Relaxed surfaces of Ca3Ga2Sn2SiO12 (I41/acd)

Miller indices refer to the conventional cell with roughly a = 12.7 Å, c = 12.5 Å. A slab's termination, or an adsorbate's site, needn't be the most stable one. Unless it was free, the lattice is the bulk crystal's, which may come from another functional.

A (110) slab (24 Ca, 16 Ga, 96 O, 8 Si and 16 Sn atoms), relaxed in r2SCAN with the first 94 atoms held:
160
Lattice="10.8035 0 0 -3.7517 10.1312 0 0 0 33.3424" pbc="T T F"
O 8.281 2.404 11.718
O 4.173 7.728 11.718
O 2.305 1.379 11.944
O -0.655 8.752 11.944
Ca 4.498 0.629 12.42
O 5.505 2.912 12.417
Ga 4.443 4.427 12.405
Ga 8.011 5.704 12.405
O 6.948 7.22 12.417
Ca -2.848 9.502 12.42
O -0.021 3.127 12.532
O 1.671 7.004 12.532
O 2.635 4.208 12.761
O -0.985 5.923 12.761
O 6.719 0.561 13.281
O 5.735 9.57 13.281
Sn 1.763 2.533 13.522
Sn 7.165 2.533 13.522
Sn -0.113 7.598 13.522
Sn 5.289 7.598 13.522
O 7.61 4.505 13.763
O 4.843 5.626 13.763
O 0.891 0.858 14.283
O 0.759 9.274 14.283
O 3.547 1.939 14.512
O -1.897 8.192 14.512
Ga 9.887 0.638 14.639
O 8.824 2.154 14.626
Ca -0.972 4.436 14.623
Ca 2.622 5.695 14.623
O 3.629 7.977 14.626
Ga 2.567 9.493 14.639
O 1.22 3.687 15.1
O 0.43 6.444 15.1
O 6.048 2.662 15.325
O 6.405 7.469 15.325
Ca 2.701 0 15.739
Si 4.464 2.533 15.739
Ca 6.227 5.066 15.739
Si -2.814 7.598 15.739
O 4.035 4.064 16.152
O 8.419 6.068 16.152
O 9.533 0.108 16.377
O 2.921 10.023 16.377
Ga 0.846 3.171 16.838
Ga 0.804 6.96 16.838
Ca 8.069 1.904 16.854
O -0.944 3.641 16.851
O 2.595 6.49 16.851
Ca 4.385 8.228 16.854
O 4.225 1.467 16.965
O -2.575 8.665 16.965
O 1.268 1.4 17.195
O 0.382 8.732 17.195
O 7.233 3.963 17.714
O 5.22 6.168 17.714
Sn 0 0 17.955
Sn 5.402 0 17.955
Sn -1.876 5.066 17.955
Sn 3.526 5.066 17.955
O 1.831 3.963 18.197
O -0.181 6.168 18.197
O 6.67 1.4 18.716
O 5.784 8.732 18.716
O 9.627 1.467 18.945
O 2.826 8.665 18.945
Ca 2.667 1.904 19.057
Ga 6.248 3.171 19.073
O 4.457 3.641 19.06
O 7.996 6.49 19.06
Ga 6.206 6.96 19.073
Ca -1.017 8.228 19.057
O 4.131 0.108 19.534
O -2.481 10.023 19.534
O -1.367 4.064 19.759
O 3.017 6.068 19.759
Ca 8.103 0 20.172
Si -0.938 2.533 20.172
Ca 0.825 5.066 20.172
Si 2.588 7.598 20.172
O 0.647 2.662 20.585
O 1.003 7.469 20.585
O 6.622 3.687 20.811
O 5.831 6.444 20.811
Ga 4.485 0.638 21.272
O 3.422 2.154 21.284
Ca 4.43 4.436 21.287
Ca 8.024 5.695 21.287
O -1.772 7.977 21.284
Ga -2.835 9.493 21.272
O 8.949 1.939 21.399
O 3.505 8.192 21.399
O 6.293 0.858 21.628
O 6.161 9.274 21.628
O -0.614 5.013 7.567
O 2.264 5.119 7.567
O 9.941 1.46 7.875
Ca 0.852 3.315 7.943
Ca 0.798 6.817 7.943
O 2.513 8.672 7.875
Ga 8.138 1.751 7.983
Ga 4.315 8.38 7.983
O 7.686 3.504 8.391
O 4.768 6.627 8.391
O 1.654 1.238 8.854
O -0.004 8.894 8.854
Sn 0.015 0.16 9.148
Sn -1.8 4.877 9.102
Sn 3.451 5.254 9.102
Sn 1.635 9.972 9.148
O 7.049 1.007 9.322
O 5.404 9.124 9.322
O 2.316 3.708 9.875
O -0.666 6.423 9.875
O 4.48 1.45 10.024
O -2.83 8.681 10.024
O -0.635 3.515 10.095
O 2.285 6.616 10.095
Ga 2.686 1.934 10.205
Ca 6.332 3.126 10.235
Ca 6.122 7.005 10.235
Ga -1.036 8.197 10.205
O 4.798 4.926 10.605
O 7.656 5.205 10.605
O 10.294 0.973 10.965
O 2.16 9.158 10.965
Si -0.929 2.511 11.349
Ca 0.825 5.066 11.338
Si 2.579 7.621 11.349
Ca 8.103 0 11.388
O 2.176 4.539 22.126
O -0.526 5.592 22.126
Sn 7.157 2.492 22.426
Sn 5.297 7.639 22.426
Sn 1.782 2.529 22.46
Sn -0.132 7.602 22.46
O 1.314 0.575 22.604
O 0.336 9.556 22.604
Ga -0.965 4.195 23.208
O 8.047 4.208 23.215
Ga 2.615 5.936 23.208
O 4.406 5.924 23.215
O 5.374 3.136 23.251
O 7.08 6.995 23.251
O 0.113 2.876 23.603
O 1.537 7.255 23.603
Ca 9.886 0.462 23.746
Ca 2.567 9.669 23.746
O 7.804 1.339 23.902
O 4.649 8.792 23.902
O 2.909 2.402 24.139
O -1.259 7.73 24.139
Ca 2.701 0 24.457
Si 4.516 2.504 24.552
Si 7.938 7.627 24.552
Ca 6.227 5.066 24.73
O 4.844 0.948 24.868
O -3.194 9.183 24.868
O 4.817 3.595 25.684
O 7.636 6.536 25.684

A (110) slab (24 Ca, 16 Ga, 96 O, 8 Si and 16 Sn atoms), relaxed in r2SCAN:
160
Lattice="10.8035 0 0 -3.7517 10.1312 0 0 0 32.7541" pbc="T T F"
O 6.35 9.344 7.192
Sn -0.275 7.539 7.438
Sn 5.398 7.718 7.65
O 4.636 5.994 7.705
O 0.753 9.227 8.067
O 3.986 9.027 8.301
O 8.906 2.015 8.368
Ga 9.314 0.322 8.472
Ca -0.873 3.952 8.475
O 3.695 1.916 8.616
O -1.887 8.314 8.558
Ca 2.646 5.124 8.66
Ga 2.298 9.538 8.792
O 8.218 5.438 8.866
O 1.192 3.581 9.035
O 0.52 6.406 8.951
O 6.393 7.512 9.415
Ca 2.792 0.168 9.585
O 6.111 2.72 9.601
Si -2.826 7.754 9.73
Si 4.536 2.507 9.813
Ca 6.179 4.994 9.856
O 8.454 6.167 10.137
O 4.024 4.077 10.19
O 9.487 0.052 10.329
O 2.857 10.022 10.415
Ca 7.988 1.988 10.625
O 2.659 6.502 10.691
Ga 0.837 6.941 10.703
Ga 0.882 3.166 10.752
O -0.958 3.608 10.798
Ca 4.372 8.276 10.94
O -2.57 8.675 11.024
O 1.256 1.378 11.108
O 4.19 1.486 11.113
O 0.435 8.728 11.103
O 5.224 6.204 11.72
O 7.282 4.016 11.76
Sn 10.785 0.042 11.917
Sn 3.528 5.084 11.94
Sn 5.365 0.032 12.01
Sn -1.785 4.99 11.999
O -0.139 6.171 12.103
O 1.83 3.97 12.167
O 6.699 1.404 12.711
O 5.802 8.743 12.71
O 2.84 8.676 12.923
O 9.658 1.479 12.951
Ca 2.673 1.902 13.023
O 8.056 6.486 13.006
Ca -1.009 8.235 12.99
Ga 6.272 3.169 13.064
O 4.489 3.681 13.061
Ga 6.261 6.969 13.053
O -2.478 10.043 13.497
O 4.118 0.062 13.584
O 3.03 6.088 13.719
O -1.301 4.068 13.786
Ca 8.123 0.029 14.155
Si -0.89 2.522 14.183
Ca 0.876 5.066 14.171
Si 2.608 7.614 14.154
O 0.691 2.659 14.587
O 1.029 7.467 14.57
O 6.663 3.689 14.806
O 5.88 6.457 14.789
O -1.737 7.992 15.25
Ga -2.802 9.512 15.236
Ga 4.504 0.654 15.293
O 3.454 2.17 15.276
Ca 4.472 4.437 15.272
Ca 8.061 5.706 15.281
O 8.989 1.943 15.407
O 3.534 8.201 15.374
O 6.318 0.871 15.631
O 6.194 9.289 15.612
O 2.242 4.513 16.109
O -0.523 5.634 16.144
Sn 1.794 2.544 16.388
Sn 7.2 2.546 16.39
Sn -0.082 7.61 16.366
Sn 5.324 7.612 16.364
O 1.353 0.568 16.611
O 0.366 9.579 16.645
O 8.07 4.223 17.142
O 4.442 5.937 17.123
O 7.113 7.009 17.347
O 5.41 3.135 17.381
Ca 9.937 0.64 17.473
O 0.139 2.926 17.504
Ga -0.926 4.446 17.518
Ga 2.628 5.719 17.461
O 1.578 7.235 17.478
Ca 2.597 9.502 17.482
O 4.787 8.755 17.948
O 7.756 1.392 17.965
O 2.905 2.401 18.184
O -1.184 7.724 18.167
Ca 2.752 0 18.583
Si 4.484 2.548 18.6
Ca 6.247 5.095 18.599
Si -2.766 7.588 18.571
O 4.906 1.023 19.035
O -3.177 9.133 18.968
O 2.242 5.128 19.17
O -0.602 4.977 19.257
O 9.932 1.42 19.748
Ga 8.137 1.904 19.701
Ca 0.797 6.967 19.731
Ga 4.396 8.234 19.69
O 2.613 8.747 19.693
Ca 0.867 3.17 19.765
O 4.716 3.611 19.832
O 7.782 6.545 19.803
O 7.678 3.677 20.044
O 4.823 6.47 20.043
O -0.046 9.035 20.587
O 1.737 1.106 20.651
Sn 3.489 5.097 20.744
Sn 5.404 0.018 20.814
Sn 8.909 5.108 20.837
Sn -3.661 10.056 20.755
O 7.1 1.139 21.034
O 5.406 9.082 20.994
O -0.62 6.443 21.647
O 2.314 6.551 21.641
O -0.694 3.61 21.73
O 2.311 3.662 21.651
Ca 6.248 3.211 21.814
Ga -0.994 8.232 22.002
O -2.834 8.674 21.957
O 4.535 1.436 22.063
Ga 2.713 1.876 22.051
Ca 6.112 7.054 22.129
O 4.733 4.957 22.339
O 7.611 5.118 22.425
O 10.33 1.101 22.618
O 2.148 9.143 22.564
Si 2.66 7.573 22.941
Ca 4.303 10.059 22.898
Si -0.95 2.689 23.024
Ca 0.917 5.233 23.169
O 4.235 7.785 23.153
O 8.269 2.446 23.34
O -0.684 8.647 23.719
O 2.396 1.34 23.803
O 10.093 0.373 23.888
Ga 4.174 4.473 23.963
Ca 4.521 0.059 24.094
O 1.819 6.981 24.138
O -0.012 3.248 24.196
Ga 7.439 5.387 24.282
Ca -2.749 9.018 24.279
O 7.03 7.081 24.386
O 5.862 3.961 24.453
O 2.629 4.161 24.687
O 6.512 0.929 25.049
Sn 7.273 2.653 25.104
Sn 1.601 2.473 25.316
O 8.226 4.278 25.562

A (100) slab (24 Ca, 16 Ga, 96 O, 8 Si and 16 Sn atoms), relaxed in r2SCAN with the first 68 atoms held:
160
Lattice="12.3438 0 0 0 12.5399 0 0 0 27.5822" pbc="T T F"
O 5.64 1.975 11.647
O 11.812 4.295 11.647
O 6.704 8.245 11.647
O 0.532 10.565 11.647
O 1.873 0.709 11.855
O 8.045 5.561 11.855
O 10.471 6.978 11.855
O 4.299 11.831 11.855
Sn 0 0 12.222
Sn 6.172 0 12.222
Ca 1.543 3.135 12.222
Si 4.629 3.135 12.222
Ca 7.715 3.135 12.222
Si 10.801 3.135 12.222
Sn 0 6.27 12.222
Sn 6.172 6.27 12.222
Si 1.543 9.405 12.222
Ca 4.629 9.405 12.222
Si 7.715 9.405 12.222
Ca 10.801 9.405 12.222
O 8.045 0.709 12.59
O 1.873 5.561 12.59
O 4.299 6.978 12.59
O 10.471 11.831 12.59
O 11.812 1.975 12.797
O 5.64 4.295 12.797
O 0.532 8.245 12.797
O 6.704 10.565 12.797
O 3.618 2.56 13.382
O 9.789 3.71 13.382
O 8.726 8.83 13.382
O 2.554 9.98 13.382
Ca 3.086 0 13.78
Ga 9.258 0 13.802
Ga 3.086 6.27 13.802
Ca 9.258 6.27 13.78
O 5.535 0.335 14.119
O 11.707 5.935 14.119
O 6.809 6.605 14.119
O 0.637 12.205 14.119
O 7.385 2.768 14.649
O 1.213 3.502 14.649
O 4.959 9.038 14.649
O 11.131 9.772 14.649
O 9.895 1.238 15.022
O 3.723 5.032 15.022
O 2.449 7.508 15.022
O 8.621 11.302 15.022
Ca 0 1.577 15.357
Ga 6.172 1.555 15.357
Sn 3.086 3.135 15.357
Sn 9.258 3.135 15.357
Ga 0 4.715 15.357
Ca 6.172 4.693 15.357
Ca 0 7.847 15.357
Ga 6.172 7.825 15.357
Sn 3.086 9.405 15.357
Sn 9.258 9.405 15.357
Ga 0 10.985 15.357
Ca 6.172 10.963 15.357
O 2.449 1.238 15.692
O 8.621 5.032 15.692
O 9.895 7.508 15.692
O 3.723 11.302 15.692
O 4.959 2.768 16.066
O 11.131 3.502 16.066
O 7.385 9.038 16.066
O 1.213 9.772 16.066
O 4.968 5.968 7.498
O 1.204 6.572 7.498
Ca 3.086 0 7.604
O 0.89 0.452 7.809
Ga 3.086 6.27 7.757
O 5.282 12.088 7.809
O 4.881 3.244 8.336
O 1.29 9.296 8.336
O 11.202 2.828 8.392
O 7.314 9.712 8.392
Ga 5.795 4.807 8.739
Ga 0.376 7.733 8.739
O 8.522 1.499 8.843
O 9.994 11.041 8.843
Ca 6.255 1.473 8.862
O 2.555 4.894 8.867
O 3.617 7.646 8.867
Ca 12.261 11.066 8.862
Ga 0.038 1.54 8.986
Ca 0.095 4.719 9.019
Ca 6.077 7.821 9.019
Ga 6.133 11 8.986
Sn 9.358 3.247 9.114
O 7.405 3.946 9.109
O 11.111 8.594 9.109
Sn 9.157 9.293 9.114
Sn 3.161 3.077 9.283
Sn 3.011 9.463 9.283
O 3.712 1.183 9.434
O 10.097 5.079 9.432
O 8.419 7.461 9.432
O 2.46 11.357 9.434
O 1.245 2.765 9.778
O 4.927 9.775 9.778
O 11.737 0.346 10.293
O 5.516 5.917 10.276
O 0.656 6.623 10.276
O 6.779 12.193 10.293
Ca 9.258 0 10.434
Ga 9.258 6.27 10.554
Ga 3.086 0 10.683
Ca 3.086 6.27 10.723
O 9.745 2.628 11.083
O 3.607 3.746 11.127
O 2.565 8.794 11.127
O 8.771 9.912 11.083
O 0.689 5.942 16.501
O 5.483 6.597 16.501
O 6.908 0.336 16.553
O 11.607 12.204 16.553
Ca 9.258 0 16.902
Ga 9.258 6.27 16.9
Ga 3.086 0 16.971
Ca 3.086 6.27 17.105
O 2.449 3.705 17.287
O 3.723 8.835 17.287
O 8.759 2.535 17.354
O 9.757 10.005 17.354
O 6.714 4.292 17.843
O 11.801 8.248 17.843
O 0.441 1.918 18.019
O 5.731 10.622 18.019
O 4.357 0.725 18.115
O 1.815 11.814 18.115
O 10.526 5.709 18.204
O 7.989 6.831 18.204
Sn 6.182 0.095 18.381
Ca 10.76 3.216 18.436
Sn 0.13 6.277 18.352
Sn 6.042 6.263 18.352
Ca 7.756 9.324 18.436
Sn 12.334 12.444 18.381
Si 1.507 3.134 18.537
Si 7.739 3.202 18.503
Si 10.777 9.338 18.503
Si 4.664 9.406 18.537
Ca 4.467 3.109 18.604
Ca 1.705 9.431 18.604
O 0.385 4.301 18.946
O 4.425 5.408 18.899
O 1.747 7.132 18.899
O 5.787 8.239 18.946
O 10.564 0.706 19.041
O 7.952 11.834 19.041
O 6.761 1.982 19.081
O 11.755 10.558 19.081
O 8.727 3.936 19.569
O 9.789 8.604 19.569
O 2.509 2.674 19.659
O 3.663 9.865 19.659
Ca 9.258 6.27 19.908
Ga 9.258 0 20.138

A (211) slab (24 Ca, 16 Ga, 96 O, 8 Si and 16 Sn atoms), relaxed in r2SCAN with the first 65 atoms held:
160
Lattice="10.8035 0 0 -0.2258 17.5945 0 0 0 25.7337" pbc="T T F"
O 1.176 2.703 11.082
O 6.67 6.061 11.15
Ca 8.137 2.269 11.206
O 4.134 2.876 11.246
Sn 0 4.469 11.198
Sn 5.402 4.469 11.198
Ca 2.667 6.668 11.19
Ca 8.024 11.067 11.206
Sn -0.113 13.266 11.198
Sn 5.289 13.266 11.198
Ca 2.554 15.465 11.19
O 9.627 6.234 11.314
O 1.367 0.05 11.688
Ga 4.556 1.167 11.831
Si 9.866 7.773 11.836
O 6.622 9.092 11.806
Ca 4.43 9.98 11.84
Ca 9.753 16.571 11.836
O 10.245 11.441 11.984
O 4.746 15.058 11.98
O 6.346 0.767 12.079
O 0.647 8.093 12.128
O 1.546 13.495 12.343
O 7.073 13.252 12.353
O 4.131 5.357 12.507
O 2.209 10.472 12.549
O 9.535 3.643 12.561
O 1.271 5.171 12.616
O 4.417 12.202 12.7
O 9.574 14.286 12.691
O 7.561 15.914 12.698
O 6.578 3.701 12.792
O 8.972 0.924 12.987
O 3.422 8.007 12.988
Ca 2.735 3.38 13.109
Ca 8.103 5.586 13.113
Ga 2.609 12.193 13.118
Si 7.99 14.383 13.113
O 8.949 7.879 13.195
O 3.57 1.168 13.404
O 2.581 15.901 13.515
O 8.037 10.721 13.564
Ga 4.485 6.691 13.741
Ga 4.372 15.489 13.741
Sn 1.876 0.093 13.751
Sn 7.278 0.093 13.751
Ga 9.958 2.293 13.761
Sn 1.763 8.891 13.751
Sn 7.165 8.891 13.751
Ga 9.845 11.09 13.761
O 6.293 7.06 13.938
O 0.944 1.88 13.987
O -0.045 16.614 14.098
O 5.381 9.903 14.307
Si 6.34 3.398 14.389
Ga 0.917 5.589 14.384
Ca 6.227 12.195 14.389
Ca 0.791 14.402 14.393
O 0.104 9.774 14.514
O 5.357 16.857 14.515
O 7.751 14.08 14.71
O 6.769 1.868 14.804
O 4.755 3.495 14.811
O 9.913 5.579 14.803
O 2.255 12.611 14.886
O 10.293 16.334 7.566
O 5.146 10.21 7.651
O 2.832 12.728 7.709
O 7.32 12.852 7.807
O 4.904 16.643 8.037
Ca 9.683 11.857 8.106
Ca 4.255 14.492 8.055
O 9.945 6.974 8.212
O 4.421 1.967 8.305
O 10.563 9.871 8.405
Ga 6.399 11.34 8.495
Sn 8.845 17.527 8.468
Sn 3.649 0.095 8.718
Ga 0.838 6.843 8.703
Sn 3.788 9.266 8.673
O 2.388 15.888 8.704
O 2.182 8.066 8.781
Sn 9.006 8.72 8.761
O 7.983 10.45 8.796
Ga 0.607 15.744 8.771
Ga 6.075 2.106 8.942
O 7.37 7.634 9.014
O 1.925 1.093 9.186
Si 2.539 12.338 9.211
Ga 7.743 14.106 9.158
O 7.339 0.883 9.328
Ca 2.855 3.523 9.398
Ca 8.196 5.44 9.396
O 8.234 15.88 9.509
O 0.922 12.356 9.618
O 1.265 5.429 9.72
O 2.912 10.755 9.673
O 5.991 14.365 9.675
O 6.668 3.566 9.793
O 4.134 5.2 9.818
O 9.533 3.799 9.854
O 9.041 13.021 9.973
O 10.24 0.661 10.109
O 3.426 13.378 10.135
O 4.566 8.316 10.191
O 5.863 11.545 10.282
O 0.292 15.134 10.442
Si 0.972 1.166 10.535
Ca 6.128 16.529 10.509
Ga 6.326 7.751 10.553
Ca 0.786 10.08 10.598
O 3.937 17.43 10.625
O 9.446 8.902 10.741
O 1.353 7.309 14.925
O 7.255 4.506 15.136
O 10.155 12.402 15.078
O 4.761 14.195 15.133
O 1.973 4.343 15.191
O 2.845 9.686 15.403
O 9.603 2.791 15.506
O 4.114 6.278 15.511
O 7.962 17.047 15.47
O 7.753 8.801 15.694
Si 4.481 9.954 15.702
O 2.454 0.005 15.809
Ga 9.823 16.686 15.759
Ca 4.657 1.234 15.929
Ca 9.942 7.823 16.014
O 4.726 11.526 16.084
O 10.195 14.931 16.15
Sn 9.017 4.581 16.35
Sn 3.477 13.122 16.337
Sn 8.837 13.488 16.303
Ca 1.004 2.264 16.416
Sn 3.699 4.436 16.357
Ca 6.319 6.87 16.424
Ca 0.932 11.111 16.38
O 7.628 11.849 16.355
O 2.29 14.922 16.387
Ca 6.276 15.63 16.381
Si 2.901 16.354 16.538
Ga 8.384 10.269 16.581
O 4.864 8.798 16.741
Ca 2.847 7.696 16.778
O 10.439 0.46 16.855
Ca 8.344 1.366 16.881
O 3.186 2.626 16.937
O 8.434 6.355 16.966
O 9.98 9.929 17.195
O 4.291 16.619 17.176
O 0.076 4.372 17.499
O 5.361 4.842 17.503
O 6.127 1.687 17.594
O 7.704 14.444 17.559
Si 1.02 5.606 17.724
O 0.621 7.109 17.653
O 2.41 12.286 17.69
Ga 6.371 3.421 17.815
O 8.173 3.5 17.824
O 2.596 5.478 17.819

A (101) slab (24 Ca, 16 Ga, 96 O, 8 Si and 16 Sn atoms), relaxed in r2SCAN with the first 83 atoms held:
160
Lattice="10.8035 0 0 -3.5259 10.212 0 0 0 32.4419" pbc="T T F"
O 7.498 1.486 11.737
O -1.044 8.032 11.929
O 4.78 8.849 11.908
O 2.522 2.503 11.976
Ca 2.509 0.149 12.343
Ga 4.33 2.704 12.343
Ca 6.148 5.255 12.343
Ga 7.969 7.81 12.343
O 4.73 0.93 12.71
O -0.812 5.135 12.778
O -3.209 9.575 12.758
O 2.145 5.301 12.95
Ca 0.712 3.342 13.443
Ca 0.746 7.168 13.436
Si 4.351 8.448 13.443
O 9.706 1.653 13.465
Ga 7.898 2.071 13.452
O 2.766 8.871 13.536
O 4.684 3.95 13.666
O 7.547 6.622 13.704
O 4.589 6.854 13.76
O 7.544 3.843 13.853
O -0.009 9.226 14.323
Sn 5.176 0.161 14.542
Sn 10.578 0.161 14.542
O 1.558 1.315 14.518
Sn 3.413 5.267 14.542
Sn 8.815 5.267 14.542
O 5.268 9.219 14.567
O 6.835 1.308 14.761
O -0.718 6.691 15.231
O 2.237 3.68 15.325
O -0.721 3.912 15.38
O 2.142 6.584 15.419
O 4.06 1.663 15.549
Si 2.475 2.086 15.642
Ca 6.08 3.366 15.649
Ca 6.114 7.192 15.642
Ga -1.072 8.463 15.633
O -2.88 8.881 15.62
O 4.681 5.233 16.135
O 10.035 0.959 16.327
O 7.638 5.399 16.307
O 2.096 9.604 16.374
Ca 7.843 0.173 16.742
Ga 9.661 2.724 16.742
Ca 0.678 5.279 16.742
Ga 2.496 7.83 16.742
O 4.304 8.031 17.109
O 2.046 1.685 17.176
O 7.87 2.502 17.156
O -0.672 9.048 17.348
Ca 4.238 0.829 17.841
Si 7.877 5.935 17.841
Ca -2.893 9.761 17.834
O 5.244 3.092 17.864
Ga 4.259 4.664 17.85
O 6.96 7.295 17.934
O -0.157 3.511 18.103
O 1.434 7.089 18.064
O -1.342 6.23 18.158
O 2.469 4.42 18.252
O 5.718 9.803 18.722
O 6.43 0.691 18.916
Sn 1.537 2.754 18.941
Sn 6.939 2.754 18.941
Sn -0.226 7.86 18.941
Sn 5.176 7.86 18.941
O 7.448 4.817 18.965
O 4.633 5.917 19.16
O 0.606 1.088 19.63
O 0.89 9.49 19.723
O 3.232 1.998 19.779
O -1.885 8.631 19.818
O 3.392 8.425 19.948
Ga 9.619 0.844 20.032
O 8.633 2.417 20.018
Ca -1.164 4.679 20.04
Ca 2.441 5.959 20.047
Si 2.475 9.785 20.04
O 0.22 6.672 20.533
O 6.008 3.007 20.726
O 1.028 3.823 20.705
O 3.02 5.848 7.461
O 4.924 0.159 7.583
O -1.366 4.529 7.582
Ca 7.103 0.326 7.941
Ca 0.854 5.07 7.948
Ga 2.63 7.357 8.262
O 0.655 2.722 8.368
Ga 9.665 2.973 8.35
O 0.845 7.305 8.396
O 5.782 6.566 8.538
O 6.62 3.866 8.615
Ca 4.49 4.643 8.82
Ca 7.912 5.795 8.787
Si 4.407 0.704 8.99
O -1.827 8.044 8.972
O 8.549 1.793 9.104
O 3.455 2.03 9.063
O 3.592 8.598 9.149
Ga -2.803 9.425 9.422
O 6.216 9.446 9.465
O 5.892 1.085 9.677
O 2.209 4.56 9.891
Sn 1.749 2.596 10.06
O -0.622 5.701 10.141
Sn -0.132 7.738 10.082
Sn 5.303 7.724 10.074
O 0.355 9.781 10.103
Sn 6.98 2.743 10.191
O 1.127 0.669 10.408
O 4.298 6.143 10.859
O 8.171 4.284 10.973
O 6.997 7.058 11.01
O -0.16 3.206 11.112
O 5.349 3.514 11.081
Ca 9.662 0.789 11.22
Si -1.053 4.589 11.242
Ga 2.54 5.813 11.21
O 1.575 7.413 11.202
Ca 2.555 9.669 11.264
O 6.01 7.645 20.794
Ca 6.024 5.312 20.958
Ga 4.244 2.714 21.121
Ga 7.803 7.919 21.08
Ca 2.31 0.239 21.157
O 6.282 0.179 21.525
O 8.195 6.12 21.51
O 3.91 4.479 21.639
O 9.275 0.221 21.752
Si 0.617 3.403 22.222
O -0.957 3.896 22.327
O 2.397 6.778 22.286
Ga 0.597 7.267 22.271
Ca 4.234 8.637 22.332
O 0.914 1.826 22.448
Ca 7.97 2.05 22.437
O -2.709 9.023 22.52
O 3.83 1.551 22.557
O 0.157 9.023 22.679
Sn 5.186 0.132 23.234
Sn 8.784 5.371 23.247
Sn 3.228 5.293 23.327
O 1.531 4.115 23.389
O 7.188 4.189 23.369
O 5.184 6.407 23.372
Sn 10.506 0.358 23.499
O -0.466 6.51 23.631
O 2.752 9 24.025
O 6.137 1.714 24.081
Si 6.283 7.301 24.076
O 9.317 1.699 24.156
Ga 5.756 3.427 24.169
O 5.918 8.805 24.238
Ca 2.382 2.163 24.297
Ca -1.416 8.537 24.328
O 7.698 6.734 24.524
O 4.11 3.98 24.635
O 1.341 0.31 24.745
